Relaxed structures: F-43m BeSe(111)B on R-3m BaTiF6(11-20)

8 cells of BeSe(111)B on 3 of BaTiF6(11-20), with [10-1] along [0001]; the film is strained by +0.8% and −1.6% in the plane and +0.2% along its normal. The learned potential PET-MAD placed the film on the substrate, for up to three pairs of terminations. DFT then relaxed up to 6 Å on each side of the interface, with the rest of the substrate held and the rest of the film rigid, and the same atoms of each slab alone.

The interface (15 Ba, 64 Be, 90 F, 64 Se and 15 Ti atoms), relaxed in r2SCAN+rVV10:
248
Lattice="3.5257 6.2508 0 -11.082 6.2508 0 0 0 56" pbc="T T F"
F 0.609 2.34 7.511
F -6.825 3.907 7.503
F -1.955 3.907 7.503
F -5.604 8.591 7.511
F -0.735 8.591 7.511
F -8.168 10.158 7.503
F -2.24 1.442 8.71
Ti -3.104 3.125 8.698
F -3.97 4.807 8.716
F 0.899 4.808 8.716
F -8.453 7.693 8.71
F -3.584 7.693 8.71
Ti -9.317 9.376 8.698
Ti -4.447 9.376 8.698
F -5.314 11.058 8.716
Ba -11.08 6.251 8.913
Ba -6.211 6.252 8.913
Ba -1.342 6.252 8.913
F -4.253 2.492 10.079
F 0.617 2.492 10.079
F -1.95 3.761 10.072
F -5.596 8.743 10.079
F -8.163 10.012 10.072
F -3.294 10.012 10.072
F -9.845 5.633 11.219
F -4.976 5.633 11.219
F -0.107 5.633 11.219
F -7.453 6.868 11.216
F -2.584 6.868 11.216
F 2.286 6.868 11.216
Ba -5.541 3.125 12.506
Ba -0.672 3.125 12.506
F -7.902 4.532 12.506
F -3.033 4.532 12.506
F 1.837 4.532 12.506
Ti -8.647 6.251 12.506
Ti -3.778 6.251 12.506
Ti 1.091 6.251 12.506
F -9.393 7.97 12.506
F -4.524 7.97 12.506
F 0.346 7.97 12.506
Ba -6.885 9.376 12.506
F -9.854 5.633 13.8
F -4.984 5.633 13.8
F -0.115 5.633 13.8
F -7.441 6.869 13.8
F -2.572 6.869 13.8
F 2.297 6.869 13.8
F -4.313 2.507 14.886
F 0.557 2.507 14.886
F -1.9 3.744 14.886
F -5.656 8.758 14.886
F -8.113 9.994 14.886
F -3.244 9.994 14.886
Ba 0 0 16.179
F -2.361 1.406 16.179
Ti -3.106 3.125 16.179
Ti 1.763 3.125 16.179
F -3.852 4.844 16.179
F 1.017 4.844 16.179
Ba -6.213 6.251 16.179
Ba -1.343 6.251 16.179
F -8.574 7.657 16.179
F -3.704 7.657 16.179
Ti -4.45 9.376 16.179
F -5.195 11.095 16.179
F -4.313 2.507 17.473
F 0.557 2.507 17.473
F -1.9 3.744 17.473
F -5.656 8.758 17.473
F -8.113 9.994 17.473
F -3.244 9.994 17.473
F -9.854 5.633 18.558
F -4.984 5.633 18.558
F -0.115 5.633 18.558
F -7.441 6.869 18.558
F -2.572 6.869 18.558
F 2.297 6.869 18.558
Ba -0.633 3.103 19.763
F -7.921 4.497 19.783
F -3.036 4.513 19.75
F 1.835 4.525 19.847
Ti -8.639 6.22 19.849
Ti -3.765 6.217 19.848
Ba -2.028 9.351 19.835
Ti 1.097 6.243 19.872
F -9.356 7.949 19.881
F -4.517 7.928 19.883
F 0.337 7.947 19.884
Ba -6.888 9.357 19.875
F -4.955 5.539 21.144
F -7.392 6.769 21.125
F -9.806 5.617 21.172
F -0.067 5.632 21.205
F -2.577 6.796 21.174
F 2.309 6.85 21.158
F -2.006 3.671 21.944
F 0.554 2.582 22.18
F -3.487 9.974 22.153
F -4.41 2.532 22.322
F -5.731 8.611 22.252
F -8.116 10.03 22.304
Ti -2.995 3.191 23.385
F -8.552 7.592 23.437
F -3.771 4.892 23.52
Ba -6.22 6.114 23.504
Ti -9.357 9.292 23.513
Ti -4.539 9.306 23.522
F -2.415 1.412 23.579
F -3.743 7.619 23.617
Ba 3.455 6.216 23.72
Ba -1.317 6.338 23.678
F -5.465 10.919 23.691
F 1.103 4.798 23.772
F -1.653 3.822 24.437
F 0.579 2.339 24.712
F -3.309 10.018 24.652
F -5.867 8.489 24.814
F -4.221 2.719 24.872
F -7.981 9.702 24.893
Be -6.974 8.962 25.848
Be -4.196 2.869 26.402
Se -7.794 7.127 27.139
Se -0.489 0.753 27.199
Se -4.199 7.027 27.195
Se -2.438 3.851 27.424
Se 1.269 3.916 27.399
Se -0.608 7.045 27.354
Se -6.078 10.181 27.414
Se -5.896 3.869 27.469
Be -9.753 6.107 27.998
Be -0.503 2.795 28.065
Be -2.495 6.015 28.103
Be 1.308 5.98 28.109
Be -5.953 6.064 28.061
Be -4.234 9.023 28.107
Be -8.005 9.182 28.211
Be -4.154 2.861 28.504
Se -9.687 6.018 30.29
Se -6.054 6.011 30.328
Se -0.518 2.852 30.351
Se -2.409 5.988 30.357
Se 1.252 5.998 30.367
Se -7.94 9.118 30.408
Se -4.286 9.11 30.36
Se -4.163 2.849 30.588
Be -0.564 4.945 31.105
Be -7.868 4.968 31.091
Be -4.229 4.997 31.139
Be -9.77 8.084 31.115
Be -6.101 8.082 31.122
Be -7.984 11.23 31.1
Be -2.285 1.805 31.157
Be -2.497 8.053 31.153
Se -2.335 1.836 33.359
Se -7.876 4.962 33.359
Se -4.224 4.962 33.359
Se -0.573 4.962 33.359
Se -9.765 8.087 33.359
Se -6.114 8.087 33.359
Se -2.462 8.087 33.359
Se -8.003 11.212 33.359
Be -0.497 0.799 34.109
Be -6.038 3.925 34.109
Be -2.386 3.925 34.109
Be 1.266 3.925 34.109
Be -7.927 7.05 34.109
Be -4.275 7.05 34.109
Be -0.623 7.05 34.109
Be -6.164 10.175 34.109
Se -0.488 0.794 36.343
Se -6.029 3.92 36.343
Se -2.378 3.92 36.343
Se 1.274 3.92 36.343
Se -7.919 7.045 36.343
Se -4.267 7.045 36.343
Se -0.615 7.045 36.343
Se -6.156 10.171 36.343
Be -4.191 2.883 37.093
Be -0.539 2.883 37.093
Be -9.732 6.008 37.093
Be -6.08 6.008 37.093
Be -2.428 6.008 37.093
Be 1.224 6.008 37.093
Be -7.969 9.134 37.093
Be -4.317 9.134 37.093
Se -4.182 2.878 39.327
Se -0.53 2.878 39.327
Se -9.723 6.003 39.327
Se -6.072 6.003 39.327
Se -2.42 6.003 39.327
Se 1.232 6.003 39.327
Se -7.961 9.129 39.327
Se -4.309 9.129 39.327
Be -2.344 1.841 40.077
Be -7.885 4.966 40.077
Be -4.233 4.966 40.077
Be -0.581 4.966 40.077
Be -9.774 8.092 40.077
Be -6.122 8.092 40.077
Be -2.47 8.092 40.077
Be -8.011 11.217 40.077
Se -2.335 1.836 42.311
Se -7.876 4.962 42.311
Se -4.224 4.962 42.311
Se -0.573 4.962 42.311
Se -9.765 8.087 42.311
Se -6.114 8.087 42.311
Se -2.462 8.087 42.311
Se -8.003 11.212 42.311
Be -0.497 0.799 43.061
Be -6.038 3.925 43.061
Be -2.386 3.925 43.061
Be 1.266 3.925 43.061
Be -7.927 7.05 43.061
Be -4.275 7.05 43.061
Be -0.623 7.05 43.061
Be -6.164 10.175 43.061
Se -0.498 0.808 45.282
Se -6.047 3.92 45.281
Se -2.396 3.928 45.279
Se 1.256 3.92 45.281
Se -7.941 7.057 45.28
Se -4.276 7.059 45.282
Se -0.637 7.057 45.28
Se -6.174 10.179 45.279
Be -6.099 6.018 45.979
Be 1.205 6.018 45.979
Be -4.211 2.892 46.075
Be -0.561 2.894 46.073
Be -9.75 6.016 46.075
Be -2.446 6.016 46.075
Be -7.989 9.143 46.075
Be -4.339 9.145 46.073
Se -4.315 2.838 48.306
Se -0.485 2.853 48.308
Se -6.107 6.027 48.27
Se 1.197 6.027 48.27
Se -9.756 6.136 48.306
Se -2.452 6.136 48.306
Se -8.093 9.089 48.306
Se -4.263 9.104 48.308
Be -2.391 1.99 48.371
Be -8.034 4.931 48.371
Be -4.163 4.926 48.376
Be -0.73 4.931 48.371
Be -6.169 8.241 48.371
Be -7.942 11.177 48.376

The strained slab of F-43m BeSe(111)B alone (64 Be and 64 Se atoms), relaxed in r2SCAN+rVV10:
128
Lattice="3.5257 6.2508 0 -11.082 6.2508 0 0 0 34.56" pbc="T T F"
Be -4.215 4.902 6.648
Be -7.994 11.153 6.657
Se -0.474 0.752 6.772
Se -6.032 3.847 6.774
Se 1.272 3.847 6.773
Se -2.382 3.868 6.783
Se -7.902 6.981 6.757
Se -4.252 7.002 6.774
Se -0.599 6.982 6.757
Se -6.16 10.118 6.781
Be -4.18 2.689 7.669
Be -0.534 2.825 7.715
Be -9.606 6.017 7.668
Be -6.178 6.009 7.653
Be -2.303 6.017 7.669
Be 1.125 6.01 7.653
Be -7.958 8.939 7.668
Be -4.314 9.077 7.714
Se -4.192 2.825 9.89
Se -0.541 2.83 9.892
Se -9.729 5.957 9.889
Se -6.08 5.954 9.882
Se -2.425 5.957 9.889
Se 1.224 5.954 9.882
Se -7.97 9.076 9.889
Se -4.319 9.081 9.891
Be -2.371 1.784 10.636
Be -7.896 4.937 10.636
Be -4.245 4.92 10.629
Be -0.592 4.937 10.636
Be -9.773 8.037 10.638
Be -6.149 8.035 10.636
Be -2.47 8.038 10.638
Be -8.023 11.17 10.629
Se -2.362 1.797 12.862
Se -7.903 4.923 12.862
Se -4.251 4.923 12.862
Se -0.599 4.923 12.862
Se -9.792 8.048 12.862
Se -6.14 8.048 12.862
Se -2.488 8.048 12.862
Se -8.029 11.173 12.862
Be -0.523 0.76 13.612
Be -6.064 3.886 13.612
Be -2.413 3.886 13.612
Be 1.239 3.886 13.612
Be -7.954 7.011 13.612
Be -4.302 7.011 13.612
Be -0.65 7.011 13.612
Be -6.191 10.136 13.612
Se -0.515 0.755 15.846
Se -6.056 3.881 15.846
Se -2.404 3.881 15.846
Se 1.248 3.881 15.846
Se -7.945 7.006 15.846
Se -4.293 7.006 15.846
Se -0.641 7.006 15.846
Se -6.182 10.132 15.846
Be -4.218 2.844 16.596
Be -0.566 2.844 16.596
Be -9.759 5.969 16.596
Be -6.106 5.969 16.596
Be -2.455 5.969 16.596
Be 1.197 5.969 16.596
Be -7.996 9.095 16.596
Be -4.344 9.095 16.596
Se -4.209 2.839 18.83
Se -0.557 2.839 18.83
Se -9.75 5.964 18.83
Se -6.098 5.964 18.83
Se -2.446 5.964 18.83
Se 1.206 5.964 18.83
Se -7.987 9.09 18.83
Se -4.335 9.09 18.83
Be -2.37 1.802 19.58
Be -7.912 4.927 19.58
Be -4.26 4.927 19.58
Be -0.608 4.927 19.58
Be -9.8 8.053 19.58
Be -6.149 8.053 19.58
Be -2.497 8.053 19.58
Be -8.038 11.178 19.58
Se -2.362 1.797 21.814
Se -7.903 4.923 21.814
Se -4.251 4.923 21.814
Se -0.599 4.923 21.814
Se -9.792 8.048 21.814
Se -6.14 8.048 21.814
Se -2.488 8.048 21.814
Se -8.029 11.173 21.814
Be -0.523 0.76 22.564
Be -6.064 3.886 22.564
Be -2.413 3.886 22.564
Be 1.239 3.886 22.564
Be -7.954 7.011 22.564
Be -4.302 7.011 22.564
Be -0.65 7.011 22.564
Be -6.191 10.136 22.564
Se -0.524 0.769 24.785
Se -6.074 3.881 24.784
Se -2.422 3.889 24.782
Se 1.23 3.881 24.784
Se -7.968 7.018 24.783
Se -4.302 7.02 24.785
Se -0.664 7.018 24.783
Se -6.2 10.14 24.782
Be -6.125 5.979 25.482
Be 1.178 5.979 25.482
Be -4.237 2.853 25.578
Be -0.587 2.855 25.576
Be -9.776 5.977 25.578
Be -2.473 5.977 25.578
Be -8.015 9.104 25.578
Be -4.365 9.105 25.576
Se -4.341 2.799 27.809
Se -0.511 2.814 27.811
Se -6.133 5.988 27.773
Se 1.171 5.988 27.773
Se -9.783 6.097 27.809
Se -2.479 6.097 27.809
Se -8.12 9.05 27.809
Se -4.289 9.065 27.811
Be -2.417 1.951 27.874
Be -8.06 4.892 27.874
Be -4.19 4.887 27.879
Be -0.756 4.892 27.874
Be -6.195 8.202 27.874
Be -7.968 11.138 27.879

The interface (15 Ba, 64 Be, 90 F, 64 Se and 15 Ti atoms), relaxed in r2SCAN+rVV10:
248
Lattice="3.5257 6.2508 0 -11.082 6.2508 0 0 0 57.6" pbc="T T F"
F 0.609 2.34 6.871
F -6.825 3.907 6.863
F -1.955 3.907 6.863
F -5.604 8.591 6.871
F -0.735 8.591 6.871
F -8.168 10.158 6.863
F -2.24 1.442 8.07
Ti -3.104 3.125 8.058
F -3.97 4.807 8.076
F 0.899 4.808 8.076
F -8.453 7.693 8.07
F -3.584 7.693 8.07
Ti -9.317 9.376 8.058
Ti -4.447 9.376 8.058
F -5.314 11.058 8.076
Ba -11.08 6.251 8.274
Ba -6.211 6.252 8.274
Ba -1.342 6.252 8.274
F -4.253 2.492 9.439
F 0.617 2.492 9.439
F -1.95 3.761 9.432
F -5.596 8.743 9.439
F -8.163 10.012 9.432
F -3.294 10.012 9.432
F -9.845 5.633 10.579
F -4.976 5.633 10.579
F -0.107 5.633 10.579
F -7.453 6.868 10.576
F -2.584 6.868 10.576
F 2.286 6.868 10.576
Ba -5.541 3.125 11.866
Ba -0.672 3.125 11.866
F -7.902 4.532 11.866
F -3.033 4.532 11.866
F 1.837 4.532 11.866
Ti -8.647 6.251 11.866
Ti -3.778 6.251 11.866
Ti 1.091 6.251 11.866
F -9.393 7.97 11.866
F -4.524 7.97 11.866
F 0.346 7.97 11.866
Ba -6.885 9.376 11.866
F -9.854 5.633 13.16
F -4.984 5.633 13.16
F -0.115 5.633 13.16
F -7.441 6.869 13.16
F -2.572 6.869 13.16
F 2.297 6.869 13.16
F -4.313 2.507 14.246
F 0.557 2.507 14.246
F -1.9 3.744 14.246
F -5.656 8.758 14.246
F -8.113 9.994 14.246
F -3.244 9.994 14.246
Ba 0 0 15.539
F -2.361 1.406 15.539
Ti -3.106 3.125 15.539
Ti 1.763 3.125 15.539
F -3.852 4.844 15.539
F 1.017 4.844 15.539
Ba -6.213 6.251 15.539
Ba -1.343 6.251 15.539
F -8.574 7.657 15.539
F -3.704 7.657 15.539
Ti -4.45 9.376 15.539
F -5.195 11.095 15.539
F -4.313 2.507 16.833
F 0.557 2.507 16.833
F -1.9 3.744 16.833
F -5.656 8.758 16.833
F -8.113 9.994 16.833
F -3.244 9.994 16.833
F -9.854 5.633 17.919
F -4.984 5.633 17.919
F -0.115 5.633 17.919
F -7.441 6.869 17.919
F -2.572 6.869 17.919
F 2.297 6.869 17.919
F -7.898 4.548 19.235
F 1.842 4.548 19.205
F -3.035 4.551 19.198
Ti -8.65 6.256 19.196
Ti -3.784 6.257 19.192
Ti 1.09 6.256 19.191
F -9.4 7.966 19.221
F -4.53 7.968 19.191
F 0.347 7.963 19.173
Ba -5.543 3.131 19.26
Ba -0.673 3.131 19.263
Ba -6.888 9.381 19.285
F -9.855 5.64 20.502
F -4.98 5.644 20.502
F -0.105 5.634 20.498
F -7.461 6.88 20.512
F -2.593 6.887 20.501
F 2.274 6.886 20.509
F -4.209 2.477 21.535
F -1.971 3.776 21.573
F -5.569 8.751 21.626
F -8.201 10.024 21.645
F 0.571 2.491 21.713
F -3.237 10.015 21.709
Ba 0 0.022 22.819
Ba -6.222 6.252 22.831
Ba -1.353 6.254 22.79
Ti -3.117 3.13 22.941
F -2.263 1.45 23.015
Ti 1.753 3.149 23.045
F -3.966 4.817 22.974
F 0.876 4.818 23.024
F -8.466 7.721 23.025
F -3.589 7.691 23.025
Ti -4.443 9.375 23.027
F -5.295 11.063 22.987
F -0.856 8.632 24.044
F -1.91 3.893 24.104
F -5.646 8.574 24.154
F -8.137 10.232 24.172
F 0.657 2.396 24.317
F -3.36 10.127 24.31
Se -8.77 6.106 26.647
Se -5.069 6.123 26.66
Se -1.461 6.137 26.658
Se 2.251 6.141 26.662
Se -6.99 9.276 26.749
Se -3.174 3.043 26.752
Be -1.735 1.753 27.622
Be -3.249 5.104 27.556
Be -6.923 5.545 27.569
Be 0.397 5.567 27.566
Be -8.4 7.973 27.623
Be -5.548 7.988 27.616
Be -1.073 8.003 27.627
Be -7.032 11.341 27.561
Se -6.913 5.087 29.735
Se 0.392 5.089 29.729
Se -1.346 1.985 29.77
Se -3.259 5.114 29.78
Se -8.827 8.23 29.764
Se -5.128 8.233 29.762
Se -1.516 8.236 29.764
Se -7.038 11.358 29.784
Be 0.464 0.919 30.517
Be -5.06 4.084 30.499
Be -1.443 4.084 30.499
Be 2.243 4.079 30.497
Be -6.967 7.193 30.512
Be -3.314 7.176 30.514
Be 0.34 7.194 30.513
Be -5.222 10.33 30.5
Se 0.457 0.947 32.739
Se -5.084 4.072 32.739
Se -1.432 4.072 32.739
Se 2.22 4.072 32.739
Se -6.973 7.198 32.739
Se -3.321 7.198 32.739
Se 0.331 7.198 32.739
Se -5.21 10.323 32.739
Be -3.246 3.035 33.49
Be 0.406 3.035 33.49
Be -8.787 6.161 33.49
Be -5.135 6.161 33.49
Be -1.483 6.161 33.49
Be 2.169 6.161 33.49
Be -7.024 9.286 33.49
Be -3.372 9.286 33.49
Se -3.237 3.03 35.723
Se 0.415 3.03 35.723
Se -8.778 6.156 35.723
Se -5.126 6.156 35.723
Se -1.474 6.156 35.723
Se 2.178 6.156 35.723
Se -7.015 9.281 35.723
Se -3.363 9.281 35.723
Be -1.399 1.994 36.473
Be -6.94 5.119 36.473
Be -3.288 5.119 36.473
Be 0.364 5.119 36.473
Be -8.829 8.244 36.473
Be -5.177 8.244 36.473
Be -1.525 8.244 36.473
Be -7.066 11.37 36.473
Se -1.39 1.989 38.707
Se -6.931 5.114 38.707
Se -3.279 5.114 38.707
Se 0.373 5.114 38.707
Se -8.82 8.239 38.707
Se -5.168 8.239 38.707
Se -1.516 8.239 38.707
Se -7.057 11.365 38.707
Be 0.448 0.952 39.457
Be -5.093 4.077 39.457
Be -1.441 4.077 39.457
Be 2.211 4.077 39.457
Be -6.982 7.202 39.457
Be -3.33 7.202 39.457
Be 0.322 7.202 39.457
Be -5.219 10.328 39.457
Se 0.457 0.947 41.691
Se -5.084 4.072 41.691
Se -1.432 4.072 41.691
Se 2.22 4.072 41.691
Se -6.973 7.198 41.691
Se -3.321 7.198 41.691
Se 0.331 7.198 41.691
Se -5.21 10.323 41.691
Be -3.246 3.035 42.441
Be 0.406 3.035 42.441
Be -8.787 6.161 42.441
Be -5.135 6.161 42.441
Be -1.483 6.161 42.441
Be 2.169 6.161 42.441
Be -7.024 9.286 42.441
Be -3.372 9.286 42.441
Se -3.252 3.039 44.686
Se 0.399 3.04 44.676
Se -8.794 6.164 44.686
Se -5.139 6.163 44.685
Se -1.49 6.164 44.686
Se 2.165 6.163 44.685
Se -7.03 9.289 44.686
Se -3.379 9.29 44.676
Be -1.417 2.003 45.399
Be -6.958 5.129 45.399
Be -3.306 5.127 45.384
Be 0.346 5.129 45.399
Be -8.849 8.255 45.399
Be -5.195 8.254 45.399
Be -1.545 8.255 45.399
Be -7.084 11.378 45.384
Se -1.465 1.979 47.68
Se -3.314 5.131 47.747
Se -6.963 5.183 47.681
Se 0.341 5.183 47.681
Se -8.815 8.234 47.679
Se -5.243 8.23 47.68
Se -1.511 8.234 47.679
Se -7.092 11.382 47.747
Be 0.408 1.028 47.954
Be -5.183 4.068 47.952
Be -1.429 4.07 47.959
Be 2.121 4.068 47.952
Be -3.37 7.279 47.954
Be -5.207 10.321 47.959
Be -7.014 7.224 48.738
Be 0.29 7.224 48.738
Se -7.029 7.257 50.746
Se 0.275 7.257 50.746

The strained slab of F-43m BeSe(111)B alone (64 Be and 64 Se atoms), relaxed in r2SCAN+rVV10:
128
Lattice="3.5257 6.2508 0 -11.082 6.2508 0 0 0 38.4" pbc="T T F"
Se -3.195 3.041 7.162
Se -8.764 6.117 7.163
Se -5.07 6.126 7.171
Se -1.46 6.117 7.162
Se 2.234 6.126 7.169
Se -6.974 9.292 7.163
Be -3.254 5.101 8.043
Be -7.033 11.353 8.043
Be -1.772 1.744 8.091
Be -6.918 5.57 8.092
Be 0.386 5.569 8.091
Be -8.372 7.989 8.098
Be -5.551 7.994 8.091
Be -1.068 7.988 8.098
Se -1.356 1.991 10.242
Se -6.913 5.086 10.243
Se 0.39 5.086 10.243
Se -8.818 8.24 10.242
Se -5.134 8.241 10.243
Se -1.513 8.24 10.242
Se -3.26 5.105 10.27
Se -7.038 11.356 10.27
Be 0.463 0.924 10.992
Be -5.059 4.082 10.992
Be -1.446 4.082 10.993
Be 2.244 4.082 10.992
Be -6.966 7.196 11.002
Be -3.315 7.174 10.992
Be 0.338 7.195 11.002
Be -5.224 10.333 10.993
Se 0.458 0.948 13.228
Se -5.083 4.074 13.228
Se -1.431 4.074 13.228
Se 2.221 4.074 13.228
Se -6.972 7.199 13.228
Se -3.32 7.199 13.228
Se 0.332 7.199 13.228
Se -5.209 10.324 13.228
Be -3.245 3.037 13.978
Be 0.407 3.037 13.978
Be -8.786 6.162 13.978
Be -5.134 6.162 13.978
Be -1.482 6.162 13.978
Be 2.17 6.162 13.978
Be -7.023 9.287 13.978
Be -3.371 9.287 13.978
Se -3.236 3.032 16.212
Se 0.416 3.032 16.212
Se -8.777 6.157 16.212
Se -5.125 6.157 16.212
Se -1.473 6.157 16.212
Se 2.179 6.157 16.212
Se -7.014 9.283 16.212
Se -3.362 9.283 16.212
Be -1.398 1.995 16.962
Be -6.939 5.12 16.962
Be -3.287 5.12 16.962
Be 0.365 5.12 16.962
Be -8.828 8.246 16.962
Be -5.176 8.246 16.962
Be -1.524 8.246 16.962
Be -7.065 11.371 16.962
Se -1.389 1.99 19.196
Se -6.93 5.115 19.196
Se -3.278 5.115 19.196
Se 0.374 5.115 19.196
Se -8.819 8.241 19.196
Se -5.167 8.241 19.196
Se -1.515 8.241 19.196
Se -7.056 11.366 19.196
Be 0.449 0.953 19.946
Be -5.092 4.078 19.946
Be -1.44 4.078 19.946
Be 2.212 4.078 19.946
Be -6.981 7.204 19.946
Be -3.329 7.204 19.946
Be 0.323 7.204 19.946
Be -5.218 10.329 19.946
Se 0.458 0.948 22.18
Se -5.083 4.074 22.18
Se -1.431 4.074 22.18
Se 2.221 4.074 22.18
Se -6.972 7.199 22.18
Se -3.32 7.199 22.18
Se 0.332 7.199 22.18
Se -5.209 10.324 22.18
Be -3.245 3.037 22.93
Be 0.407 3.037 22.93
Be -8.786 6.162 22.93
Be -5.134 6.162 22.93
Be -1.482 6.162 22.93
Be 2.17 6.162 22.93
Be -7.023 9.287 22.93
Be -3.371 9.287 22.93
Se -3.252 3.04 25.175
Se 0.4 3.041 25.165
Se -8.793 6.165 25.175
Se -5.138 6.165 25.174
Se -1.489 6.165 25.175
Se 2.166 6.165 25.174
Se -7.03 9.291 25.175
Se -3.379 9.292 25.165
Be -1.416 2.004 25.888
Be -6.957 5.131 25.888
Be -3.305 5.129 25.873
Be 0.347 5.131 25.888
Be -8.849 8.257 25.887
Be -5.194 8.255 25.888
Be -1.545 8.257 25.887
Be -7.083 11.38 25.873
Se -1.464 1.981 28.169
Se -3.313 5.133 28.235
Se -6.962 5.185 28.17
Se 0.342 5.185 28.17
Se -8.814 8.235 28.168
Se -5.242 8.231 28.169
Se -1.51 8.235 28.168
Se -7.091 11.383 28.235
Be 0.409 1.03 28.442
Be -5.182 4.069 28.441
Be -1.428 4.072 28.448
Be 2.122 4.069 28.441
Be -3.369 7.28 28.442
Be -5.206 10.322 28.448
Be -7.013 7.225 29.227
Be 0.29 7.225 29.227
Se -7.028 7.259 31.234
Se 0.275 7.259 31.234
